Relaxed crystal structures

HgZnS2 (R3m), relaxed in r2SCAN:
{"group": "R3m", "cell": {"a": 3.974, "c": 19.831}, "sites": [["Hg", "3a", 0, 0, 0], ["Zn", "3a", 0, 0, 0.4956], ["S", "3a", 0, 0, 0.1272], ["S", "3a", 0, 0, 0.6123]]}

HgZnS2 (I-42d), relaxed in r2SCAN:
{"group": "I-42d", "cell": {"a": 5.684, "c": 11.142}, "sites": [["Hg", "4a", 0, 0, 0], ["Zn", "4b", 0, 0, 0.5], ["S", "8d", 0.2844, 0.25, 0.125]]}
